Relaxed structures from a DFT study of the reaction N-H* + SiH2(NEt2)2 → N-SiH2(NEt2)* + HNEt2 (first ligand exchange) on β-Si3N4(0001) with 6.0 NH2 and 6.0 NH per nm²

They can include metastable forms and reference structures, such as a clean host or a free molecule. Learned potentials proposed many of the starting structures, and made any amorphous part.

A slab (C4H56N70Si46), relaxed in r2SCAN+rVV10 with the first 60 atoms held:
176
Lattice="13.1581 0 0 -6.5791 11.3953 0 0 0 30" pbc="T T F"
H 10.907 0.976 6
H 6.859 1.361 6
H 1.971 1.461 6
H 4.328 4.775 6
H 0.28 5.159 6
H 8.55 5.26 6
H -2.251 8.573 6
H 6.859 8.958 6
H 1.971 9.058 6
H 4.546 1.866 6.36
H -0.657 2.727 6.36
H 9.269 3.005 6.359
H -2.033 5.664 6.36
H 5.922 6.525 6.36
H 2.689 6.803 6.359
H 4.546 9.463 6.36
H -0.657 10.323 6.36
H -3.89 10.602 6.359
N 8.772 0 7.197
Si 10.487 0.212 7.197
Si 7.731 1.379 7.197
Si 1.52 2.207 7.197
N -0.203 2.392 7.197
N 4.609 2.426 7.197
N 8.752 2.779 7.197
N 2.193 3.798 7.197
Si 3.908 4.011 7.197
Si 1.152 5.177 7.197
Si 8.099 6.006 7.197
N -1.97 6.225 7.197
N 6.376 6.191 7.197
N 2.173 6.577 7.197
N -4.386 7.597 7.197
Si -2.672 7.809 7.197
Si 7.731 8.975 7.197
Si 1.52 9.804 7.197
N -0.203 9.989 7.197
N 4.609 10.023 7.197
N -4.406 10.375 7.197
N 4.386 0 8.649
N 10.985 1.02 8.649
N 1.97 1.372 8.649
N 6.783 1.406 8.649
Si 5.059 1.591 8.649
Si -1.152 2.42 8.649
Si 9.251 3.586 8.649
N -2.193 3.799 8.649
N 4.406 4.818 8.649
N 0.203 5.205 8.649
N 8.549 5.171 8.649
Si -1.52 5.389 8.649
Si 5.427 6.218 8.649
Si 2.672 7.384 8.649
N 4.386 7.597 8.649
N -2.173 8.617 8.649
N 1.97 8.969 8.649
N 6.782 9.003 8.649
Si 5.059 9.188 8.649
Si -1.152 10.017 8.649
Si -3.908 11.183 8.649
Si 10.492 0.201 10.101
Si 7.738 1.39 10.102
Si 1.506 2.208 10.102
N -0.218 2.392 10.094
N 4.618 2.414 10.095
N 8.76 2.791 10.094
N 2.193 3.799 10.131
Si 3.914 3.998 10.102
Si 1.159 5.19 10.102
Si 8.085 6.006 10.102
N -1.962 6.211 10.094
N 6.36 6.191 10.095
N 2.181 6.592 10.096
N -4.386 7.596 10.131
Si -2.665 7.796 10.101
Si 7.739 8.987 10.102
Si 1.505 9.803 10.105
N -0.22 9.987 10.093
N 4.616 10.01 10.095
N -4.399 10.389 10.094
N 2.193 11.393 10.132
N 4.383 0.003 11.645
N 10.99 1.003 11.554
N 1.951 1.377 11.556
N 6.797 1.419 11.555
Si 5.079 1.588 11.557
Si -1.163 2.409 11.555
Si 9.246 3.6 11.556
N -2.193 3.798 11.647
N 4.41 4.802 11.556
N 0.216 5.222 11.557
N 8.53 5.174 11.556
Si -1.505 5.384 11.555
Si 5.416 6.206 11.556
Si 2.668 7.402 11.557
N -2.17 8.599 11.555
N 1.945 8.971 11.566
N 6.796 9.015 11.556
Si 5.077 9.185 11.554
Si -1.168 10.008 11.551
Si -3.913 11.2 11.556
N 4.387 7.599 11.652
N -0.154 2.425 12.935
N 4.572 2.454 12.939
N 8.752 2.726 12.938
N -2.022 6.248 12.935
N 6.421 6.218 12.938
N 2.188 6.515 12.943
N -0.165 10.032 12.93
N 4.567 10.058 12.933
N -4.404 10.321 12.938
Si 10.476 0.235 13.02
Si 7.722 1.365 13.024
Si 1.539 2.208 13.021
Si 3.902 4.021 13.02
Si 1.145 5.156 13.019
Si 8.115 6.005 13.02
Si -2.685 7.821 13.017
Si 7.723 8.96 13.02
Si 1.525 9.818 13.026
N 8.775 0 13.183
N 2.196 3.797 13.184
N 8.769 7.596 13.185
H 4.178 1.821 13.634
H 9.505 2.682 13.624
H -0.496 3.099 13.619
H -2.438 5.615 13.618
H 2.971 6.42 13.593
H 6.079 6.892 13.621
H 4.234 9.42 13.648
H -3.651 10.282 13.624
H -0.509 10.715 13.606
H 1.787 7.939 14.324
N 10.915 1.148 14.419
N 6.74 1.277 14.434
N 2.097 1.376 14.429
N 4.335 4.934 14.423
N 0.144 5.098 14.426
N 8.675 5.174 14.428
N -2.228 8.714 14.425
N 6.722 8.896 14.431
H 11.897 1.354 14.542
H -0.528 5.842 14.548
H -1.238 8.887 14.535
N 1.945 8.937 14.452
H 1.781 0.426 14.562
H 6.104 2.032 14.641
H 8.367 4.221 14.564
H 5.314 5.136 14.566
H 6.094 9.669 14.598
H 10.507 0.791 15.273
H 7.232 0.943 15.254
H 2.027 1.911 15.283
H 3.888 4.634 15.278
H 0.642 4.907 15.285
H 8.617 5.708 15.284
H -2.631 8.363 15.283
H 7.217 8.645 15.276
H -0.378 10.288 15.828
Si 2.49 9.397 15.998
H 3.823 10.066 16.001
H 8.937 1.771 16.833
H 2.653 8.117 16.755
C 0.017 10.334 16.844
N 1.464 10.548 16.782
H -0.055 8.182 17.106
H -0.442 11.219 17.296
H 7.362 1.697 17.627
C -0.402 9.086 17.614
C 8.415 1.425 17.728
H -1.491 9.03 17.694
C 2.008 11.315 17.902
H 3.074 11.089 18.001
H 8.816 1.964 18.59
H 0.012 9.081 18.625
H 1.544 10.995 18.846

A slab (C4H56N70Si46), relaxed in r2SCAN+rVV10 with the first 60 atoms held:
176
Lattice="13.1581 0 0 -6.5791 11.3953 0 0 0 30" pbc="T T F"
H 10.907 0.976 6
H 6.859 1.361 6
H 1.971 1.461 6
H 4.328 4.775 6
H 0.28 5.159 6
H 8.55 5.26 6
H -2.251 8.573 6
H 6.859 8.958 6
H 1.971 9.058 6
H 4.546 1.866 6.36
H -0.657 2.727 6.36
H 9.269 3.005 6.359
H -2.033 5.664 6.36
H 5.922 6.525 6.36
H 2.689 6.803 6.359
H 4.546 9.463 6.36
H -0.657 10.323 6.36
H -3.89 10.602 6.359
N 8.772 0 7.197
Si 10.487 0.212 7.197
Si 7.731 1.379 7.197
Si 1.52 2.207 7.197
N -0.203 2.392 7.197
N 4.609 2.426 7.197
N 8.752 2.779 7.197
N 2.193 3.798 7.197
Si 3.908 4.011 7.197
Si 1.152 5.177 7.197
Si 8.099 6.006 7.197
N -1.97 6.225 7.197
N 6.376 6.191 7.197
N 2.173 6.577 7.197
N -4.386 7.597 7.197
Si -2.672 7.809 7.197
Si 7.731 8.975 7.197
Si 1.52 9.804 7.197
N -0.203 9.989 7.197
N 4.609 10.023 7.197
N -4.406 10.375 7.197
N 4.386 0 8.649
N 10.985 1.02 8.649
N 1.97 1.372 8.649
N 6.783 1.406 8.649
Si 5.059 1.591 8.649
Si -1.152 2.42 8.649
Si 9.251 3.586 8.649
N -2.193 3.799 8.649
N 4.406 4.818 8.649
N 0.203 5.205 8.649
N 8.549 5.171 8.649
Si -1.52 5.389 8.649
Si 5.427 6.218 8.649
Si 2.672 7.384 8.649
N 4.386 7.597 8.649
N -2.173 8.617 8.649
N 1.97 8.969 8.649
N 6.782 9.003 8.649
Si 5.059 9.188 8.649
Si -1.152 10.017 8.649
Si -3.908 11.183 8.649
Si 10.492 0.201 10.101
Si 7.739 1.389 10.102
Si 1.506 2.208 10.102
N -0.218 2.392 10.094
N 4.618 2.414 10.095
N 8.761 2.791 10.094
N 2.193 3.799 10.131
Si 3.914 3.999 10.102
Si 1.159 5.19 10.102
Si 8.085 6.006 10.102
N -1.961 6.211 10.094
N 6.36 6.191 10.095
N 2.181 6.592 10.096
N -4.386 7.596 10.13
Si -2.665 7.797 10.101
Si 7.739 8.986 10.101
Si 1.505 9.803 10.105
N -0.22 9.987 10.093
N 4.617 10.01 10.095
N -4.399 10.389 10.095
N 2.193 11.393 10.131
N 4.383 0.002 11.645
N 10.99 1.003 11.553
N 1.952 1.377 11.556
N 6.797 1.418 11.554
Si 5.078 1.588 11.557
Si -1.163 2.408 11.555
Si 9.246 3.6 11.556
N -2.193 3.798 11.647
N 4.41 4.802 11.556
N 0.216 5.222 11.558
N 8.53 5.174 11.557
Si -1.505 5.384 11.555
Si 5.416 6.206 11.556
Si 2.668 7.401 11.558
N -2.17 8.599 11.556
N 1.945 8.971 11.566
N 6.796 9.014 11.556
Si 5.078 9.185 11.554
Si -1.168 10.008 11.552
Si -3.913 11.2 11.556
N 4.387 7.599 11.653
N -0.155 2.424 12.935
N 4.572 2.454 12.939
N 8.751 2.725 12.937
N -2.022 6.247 12.935
N 6.421 6.217 12.938
N 2.187 6.516 12.944
N -0.165 10.031 12.93
N 4.569 10.059 12.933
N -4.405 10.322 12.938
Si 10.477 0.236 13.02
Si 7.721 1.364 13.023
Si 1.539 2.208 13.02
Si 3.901 4.022 13.019
Si 1.145 5.157 13.019
Si 8.115 6.004 13.021
Si -2.685 7.821 13.017
Si 7.723 8.96 13.021
Si 1.525 9.818 13.026
N 8.775 -0.001 13.181
N 2.196 3.797 13.183
N 8.769 7.595 13.186
H 4.178 1.822 13.634
H 9.504 2.681 13.623
H -0.497 3.097 13.62
H -2.438 5.614 13.618
H 2.969 6.422 13.594
H 6.078 6.891 13.622
H -3.654 10.287 13.626
H -0.509 10.711 13.607
H 4.243 9.422 13.652
H 1.782 7.943 14.334
N 10.912 1.148 14.42
N 6.739 1.274 14.432
N 2.096 1.378 14.43
N 4.334 4.934 14.423
N 0.144 5.097 14.427
N 8.674 5.17 14.429
N -2.225 8.714 14.425
N 6.723 8.895 14.432
H 11.893 1.351 14.55
H -0.527 5.842 14.549
H -1.235 8.885 14.529
N 1.944 8.942 14.456
H 1.777 0.43 14.57
H 6.104 2.029 14.641
H 8.365 4.218 14.561
H 5.312 5.135 14.569
H 6.099 9.671 14.604
H 7.231 0.935 15.249
H 10.495 0.795 15.271
H 2.034 1.918 15.282
H 3.884 4.636 15.278
H 0.642 4.906 15.285
H 8.62 5.7 15.288
H -2.624 8.361 15.286
H 7.216 8.634 15.274
H -0.345 10.226 15.855
Si 2.502 9.409 15.995
H 3.843 10.061 15.989
H 8.897 1.838 16.764
H 2.648 8.133 16.762
N 1.495 10.584 16.772
C 0.051 10.366 16.863
H -0.417 11.284 17.235
H -0.001 8.246 17.32
H 7.353 1.729 17.615
C 8.416 1.484 17.679
C -0.358 9.188 17.742
H -1.446 9.131 17.825
H 3.131 11.186 17.921
C 2.056 11.381 17.862
H 8.832 2.042 18.522
H 0.052 9.279 18.75
H 1.639 11.062 18.828

A slab (C4H56N70Si46), relaxed in r2SCAN+rVV10 with the first 60 atoms held:
176
Lattice="13.1581 0 0 -6.5791 11.3953 0 0 0 30" pbc="T T F"
H 10.907 0.976 6
H 6.859 1.361 6
H 1.971 1.461 6
H 4.328 4.775 6
H 0.28 5.159 6
H 8.55 5.26 6
H -2.251 8.573 6
H 6.859 8.958 6
H 1.971 9.058 6
H 4.546 1.866 6.36
H -0.657 2.727 6.36
H 9.269 3.005 6.359
H -2.033 5.664 6.36
H 5.922 6.525 6.36
H 2.689 6.803 6.359
H 4.546 9.463 6.36
H -0.657 10.323 6.36
H -3.89 10.602 6.359
N 8.772 0 7.197
Si 10.487 0.212 7.197
Si 7.731 1.379 7.197
Si 1.52 2.207 7.197
N -0.203 2.392 7.197
N 4.609 2.426 7.197
N 8.752 2.779 7.197
N 2.193 3.798 7.197
Si 3.908 4.011 7.197
Si 1.152 5.177 7.197
Si 8.099 6.006 7.197
N -1.97 6.225 7.197
N 6.376 6.191 7.197
N 2.173 6.577 7.197
N -4.386 7.597 7.197
Si -2.672 7.809 7.197
Si 7.731 8.975 7.197
Si 1.52 9.804 7.197
N -0.203 9.989 7.197
N 4.609 10.023 7.197
N -4.406 10.375 7.197
N 4.386 0 8.649
N 10.985 1.02 8.649
N 1.97 1.372 8.649
N 6.783 1.406 8.649
Si 5.059 1.591 8.649
Si -1.152 2.42 8.649
Si 9.251 3.586 8.649
N -2.193 3.799 8.649
N 4.406 4.818 8.649
N 0.203 5.205 8.649
N 8.549 5.171 8.649
Si -1.52 5.389 8.649
Si 5.427 6.218 8.649
Si 2.672 7.384 8.649
N 4.386 7.597 8.649
N -2.173 8.617 8.649
N 1.97 8.969 8.649
N 6.782 9.003 8.649
Si 5.059 9.188 8.649
Si -1.152 10.017 8.649
Si -3.908 11.183 8.649
Si 10.492 0.201 10.102
Si 7.738 1.391 10.102
Si 1.505 2.207 10.102
N -0.22 2.392 10.095
N 4.615 2.413 10.093
N 8.761 2.792 10.094
N 2.192 3.798 10.131
Si 3.913 3.998 10.1
Si 1.159 5.189 10.102
Si 8.086 6.007 10.102
N -1.961 6.212 10.095
N 6.361 6.19 10.094
N 2.182 6.59 10.094
N -4.386 7.598 10.131
Si -2.664 7.798 10.102
Si 7.738 8.988 10.101
Si 1.505 9.803 10.103
N -0.219 9.987 10.095
N 4.616 10.009 10.095
N -4.399 10.39 10.094
N 2.192 11.393 10.132
N 4.384 0 11.645
N 10.987 1.003 11.556
N 1.949 1.376 11.557
N 6.794 1.424 11.553
Si 5.076 1.586 11.553
Si -1.165 2.408 11.557
Si 9.247 3.602 11.556
N -2.192 3.799 11.648
N 4.411 4.801 11.555
N 0.217 5.225 11.559
N 8.532 5.175 11.555
Si -1.504 5.387 11.557
Si 5.419 6.205 11.556
Si 2.672 7.397 11.554
N -2.168 8.599 11.557
N 1.948 8.967 11.561
N 6.794 9.017 11.555
Si 5.074 9.185 11.557
Si -1.165 10.006 11.556
Si -3.913 11.199 11.556
N 4.389 7.596 11.651
N -0.16 2.421 12.94
N 4.56 2.449 12.933
N 8.751 2.729 12.937
N 6.423 6.217 12.938
N -2.016 6.252 12.939
N 2.198 6.512 12.944
N -0.161 10.027 12.937
N 4.553 10.053 12.936
N -4.405 10.322 12.938
Si 10.469 0.235 13.023
Si 7.717 1.372 13.021
Si 1.534 2.207 13.021
Si 3.897 4.018 13.014
Si 1.144 5.159 13.021
Si 8.119 6.005 13.021
Si -2.68 7.824 13.021
Si 7.727 8.957 13.014
Si 1.533 9.816 13.017
N 8.762 0.005 13.177
N 2.193 3.797 13.182
N -4.385 7.595 13.182
H 4.154 1.816 13.621
H 9.501 2.682 13.627
H -0.502 3.092 13.626
H -2.427 5.619 13.624
H 2.991 6.396 13.58
H 6.084 6.893 13.621
H 4.175 9.423 13.64
H -3.648 10.275 13.62
H -0.501 10.711 13.613
H 1.911 7.939 14.279
N 10.891 1.127 14.435
N 6.715 1.309 14.42
N 2.098 1.379 14.43
N 4.336 4.924 14.421
N 0.146 5.102 14.43
N 8.678 5.177 14.43
N -2.244 8.73 14.427
N 2.013 8.944 14.437
N 6.72 8.894 14.421
H 1.787 0.429 14.572
H 11.867 1.345 14.572
H 6.058 2.056 14.584
H 8.367 4.227 14.575
H 5.316 5.129 14.555
H -0.514 5.856 14.556
H -1.268 8.953 14.56
H 6.089 9.673 14.55
H 10.472 0.731 15.27
H 7.16 0.991 15.269
H 2.043 1.92 15.282
H 3.903 4.602 15.275
H 0.653 4.917 15.285
H 8.63 5.719 15.281
H -2.67 8.409 15.285
H 7.23 8.701 15.272
Si 1.701 9.433 16.044
H 4.402 8.954 16.079
H 0.535 10.352 16.159
H 5.648 11.103 16.41
H 1.385 8.184 16.808
N 2.997 10.302 16.808
H 8.906 1.592 16.914
C 4.241 9.55 16.984
C 5.468 10.415 17.237
H 6.349 9.78 17.356
H 10.522 1.408 17.587
C 9.465 1.212 17.772
H 4.142 8.832 17.817
C 2.618 11.12 17.969
H 1.552 10.987 18.184
H 5.364 11 18.153
H 9.161 1.78 18.655
H 3.146 10.755 18.859

A slab (C4H56N70Si46), relaxed in r2SCAN+rVV10 with the first 60 atoms held:
176
Lattice="13.1581 0 0 -6.5791 11.3953 0 0 0 30" pbc="T T F"
H 10.907 0.976 6
H 6.859 1.361 6
H 1.971 1.461 6
H 4.328 4.775 6
H 0.28 5.159 6
H 8.55 5.26 6
H -2.251 8.573 6
H 6.859 8.958 6
H 1.971 9.058 6
H 4.546 1.866 6.36
H -0.657 2.727 6.36
H 9.268 3.005 6.359
H -2.033 5.664 6.36
H 5.922 6.525 6.36
H 2.69 6.803 6.359
H 4.546 9.463 6.36
H -0.657 10.323 6.36
H -3.89 10.602 6.359
N 8.772 0 7.197
Si 10.487 0.212 7.197
Si 7.731 1.378 7.197
Si 1.52 2.207 7.197
N -0.203 2.392 7.197
N 4.609 2.426 7.197
N 8.752 2.779 7.197
N 2.193 3.798 7.197
Si 3.908 4.011 7.197
Si 1.152 5.177 7.197
Si 8.099 6.006 7.197
N -1.97 6.225 7.197
N 6.376 6.19 7.197
N 2.173 6.577 7.197
N -4.386 7.597 7.197
Si -2.672 7.809 7.197
Si 7.731 8.975 7.197
Si 1.52 9.804 7.197
N -0.203 9.989 7.197
N 4.609 10.023 7.197
N -4.406 10.375 7.197
N 4.386 0 8.649
N 10.985 1.02 8.649
N 1.97 1.372 8.649
N 6.782 1.406 8.649
Si 5.059 1.591 8.649
Si -1.152 2.42 8.649
Si 9.251 3.586 8.649
N -2.193 3.798 8.649
N 4.406 4.818 8.649
N 0.203 5.205 8.649
N 8.549 5.171 8.649
Si -1.52 5.39 8.649
Si 5.427 6.218 8.649
Si 2.672 7.384 8.649
N 4.386 7.597 8.649
N -2.173 8.617 8.649
N 1.97 8.969 8.649
N 6.782 9.003 8.649
Si 5.059 9.188 8.649
Si -1.152 10.017 8.649
Si -3.908 11.183 8.649
Si 10.492 0.201 10.103
Si 7.738 1.39 10.102
Si 1.505 2.208 10.103
N -0.219 2.392 10.096
N 4.616 2.413 10.095
N 8.761 2.791 10.094
N 2.192 3.799 10.132
Si 3.914 3.998 10.102
Si 1.159 5.189 10.102
Si 8.086 6.007 10.102
N -1.961 6.212 10.096
N 6.361 6.189 10.094
N 2.182 6.59 10.094
N -4.386 7.597 10.13
Si -2.665 7.797 10.102
Si 7.738 8.987 10.101
Si 1.505 9.802 10.105
N -0.22 9.989 10.095
N 4.616 10.009 10.095
N -4.4 10.39 10.094
N 2.193 11.393 10.132
N 4.382 0.002 11.645
N 10.99 1.002 11.557
N 1.951 1.378 11.557
N 6.794 1.422 11.554
Si 5.075 1.586 11.555
Si -1.162 2.407 11.559
Si 9.249 3.602 11.556
N 4.413 4.799 11.556
N 0.218 5.224 11.56
N 8.534 5.175 11.555
Si -1.504 5.388 11.559
Si 5.419 6.205 11.555
Si 2.671 7.399 11.554
N 4.388 7.596 11.648
N -2.171 8.601 11.554
N 1.945 8.967 11.564
N 6.794 9.017 11.556
Si 5.076 9.184 11.556
Si -1.168 10.008 11.554
Si -3.915 11.2 11.556
N -2.19 3.799 11.651
N -0.155 2.419 12.94
N 4.569 2.45 12.94
N 8.754 2.725 12.936
N 6.424 6.218 12.937
N -2.015 6.256 12.94
N 2.201 6.509 12.943
N -0.167 10.026 12.934
N 4.555 10.049 12.936
N -4.41 10.324 12.938
Si 10.47 0.229 13.022
Si 7.721 1.366 13.017
Si 1.54 2.205 13.023
Si 3.902 4.019 13.019
Si 1.148 5.156 13.021
Si 8.119 6.008 13.019
Si -2.68 7.829 13.02
Si 7.723 8.96 13.019
Si 1.523 9.813 13.024
N 8.766 0.001 13.177
N 2.197 3.795 13.186
N -4.386 7.598 13.183
H 4.158 1.817 13.626
H 9.508 2.678 13.621
H -0.498 3.09 13.627
H -2.434 5.625 13.623
H 2.998 6.389 13.573
H 6.085 6.9 13.615
H 4.174 9.416 13.634
H -3.651 10.279 13.618
H -0.517 10.681 13.631
H 1.933 7.929 14.258
N 10.909 1.128 14.428
N 6.733 1.298 14.431
N 2.109 1.374 14.429
N 4.335 4.937 14.419
N 0.146 5.098 14.427
N 8.679 5.175 14.425
N -2.255 8.739 14.423
N 2.002 8.934 14.433
N 6.716 8.888 14.421
H 1.794 0.425 14.57
H 11.888 1.333 14.566
H 6.08 2.051 14.593
H 8.372 4.222 14.557
H 5.312 5.151 14.557
H -0.528 5.84 14.55
H -1.284 8.941 14.613
H 6.065 9.645 14.574
H 10.473 0.798 15.278
H 7.237 1.054 15.272
H 2.066 1.91 15.284
H 3.891 4.643 15.277
H 0.637 4.893 15.286
H 8.616 5.707 15.282
H -2.742 8.459 15.263
H 7.187 8.629 15.276
H -1.552 11.224 16.006
Si 1.97 9.392 16.078
H 2.565 10.745 16.244
H 0.106 7.474 16.499
H 2.78 8.357 16.785
N 0.427 9.498 16.843
H -1.308 8.33 17.054
C -1.49 11.084 17.086
C -0.226 8.245 17.205
H 7.187 0.118 17.272
H -2.221 10.326 17.375
C -0.077 10.693 17.505
H 4.799 0.621 17.576
C 0.048 7.778 18.632
H -0.042 10.582 18.598
H -0.432 6.815 18.818
H 1.121 7.667 18.801
H -0.339 8.486 19.367
